Relaxed structures: BeCu2SiTe4

In BeCu2SiTe4, every Cu atom was replaced by Li, Ag or Au. Each began in the structure of BeCu2SiTe4, and the atoms and the lattice relaxed within its symmetry.

BeCu2SiTe4 (I-42m), relaxed in PBEsol (GPAW):
{"group": "I-42m", "cell": {"a": 5.776, "c": 11.772}, "sites": [["Be", "2a", 0, 0, 0], ["Cu", "4d", 0, 0.5, 0.25], ["Si", "2b", 0, 0, 0.5], ["Te", "8i", 0.2429, 0.2429, 0.8747]]}

BeCu2SiTe4 (I-42m), relaxed in AM05 (VASP):
{"group": "I-42m", "cell": {"a": 5.789, "c": 11.812}, "sites": [["Be", "2a", 0, 0, 0], ["Cu", "4d", 0, 0.5, 0.25], ["Si", "2b", 0, 0, 0.5], ["Te", "8i", 0.2433, 0.2433, 0.8749]]}

BeCu2SiTe4 (I-42m), relaxed in mBEEF (VASP):
{"group": "I-42m", "cell": {"a": 5.783, "c": 11.833}, "sites": [["Be", "2a", 0, 0, 0], ["Cu", "4d", 0, 0.5, 0.25], ["Si", "2b", 0, 0, 0.5], ["Te", "8i", 0.2449, 0.2449, 0.8754]]}

BeCu2SiTe4 (I-42m), relaxed in SCAN0 (VASP):
{"group": "I-42m", "cell": {"a": 5.76, "c": 11.873}, "sites": [["Be", "2a", 0, 0, 0], ["Cu", "4d", 0, 0.5, 0.25], ["Si", "2b", 0, 0, 0.5], ["Te", "8i", 0.2455, 0.2455, 0.8769]]}

BeLi2SiTe4 (I-42m), relaxed in PBEsol (GPAW):
{"group": "I-42m", "cell": {"a": 5.734, "c": 12.957}, "sites": [["Be", "2a", 0, 0, 0], ["Li", "4d", 0, 0.5, 0.25], ["Si", "2b", 0, 0, 0.5], ["Te", "8i", 0.2451, 0.2451, 0.8867]]}

BeLi2SiTe4 (I-42m), relaxed in mBEEF (VASP):
{"group": "I-42m", "cell": {"a": 5.791, "c": 12.879}, "sites": [["Be", "2a", 0, 0, 0], ["Li", "4d", 0, 0.5, 0.25], ["Si", "2b", 0, 0, 0.5], ["Te", "8i", 0.247, 0.247, 0.8866]]}

BeAg2SiTe4 (I-42m), relaxed in PBEsol (GPAW):
{"group": "I-42m", "cell": {"a": 5.846, "c": 12.793}, "sites": [["Ag", "4d", 0, 0.5, 0.25], ["Be", "2a", 0, 0, 0], ["Si", "2b", 0, 0, 0.5], ["Te", "8i", 0.2445, 0.2445, 0.887]]}

BeAg2SiTe4 (I-42m), relaxed in mBEEF (VASP):
{"group": "I-42m", "cell": {"a": 5.864, "c": 12.982}, "sites": [["Ag", "4d", 0, 0.5, 0.25], ["Be", "2a", 0, 0, 0], ["Si", "2b", 0, 0, 0.5], ["Te", "8i", 0.2468, 0.2468, 0.8885]]}

BeAg2SiTe4 (I-42m), relaxed in SCAN0 (VASP):
{"group": "I-42m", "cell": {"a": 5.823, "c": 13.04}, "sites": [["Ag", "4d", 0, 0.5, 0.25], ["Be", "2a", 0, 0, 0], ["Si", "2b", 0, 0, 0.5], ["Te", "8i", 0.2469, 0.2469, 0.8896]]}

BeAu2SiTe4 (I-42m), relaxed in PBEsol (GPAW):
{"group": "I-42m", "cell": {"a": 5.916, "c": 12.428}, "sites": [["Au", "4d", 0, 0.5, 0.25], ["Be", "2a", 0, 0, 0], ["Si", "2b", 0, 0, 0.5], ["Te", "8i", 0.2429, 0.2429, 0.8847]]}

BeAu2SiTe4 (I-42m), relaxed in AM05 (VASP):
{"group": "I-42m", "cell": {"a": 5.926, "c": 12.456}, "sites": [["Au", "4d", 0, 0.5, 0.25], ["Be", "2a", 0, 0, 0], ["Si", "2b", 0, 0, 0.5], ["Te", "8i", 0.2434, 0.2434, 0.8844]]}

BeAu2SiTe4 (I-42m), relaxed in mBEEF (VASP):
{"group": "I-42m", "cell": {"a": 5.913, "c": 12.357}, "sites": [["Au", "4d", 0, 0.5, 0.25], ["Be", "2a", 0, 0, 0], ["Si", "2b", 0, 0, 0.5], ["Te", "8i", 0.2455, 0.2455, 0.8832]]}
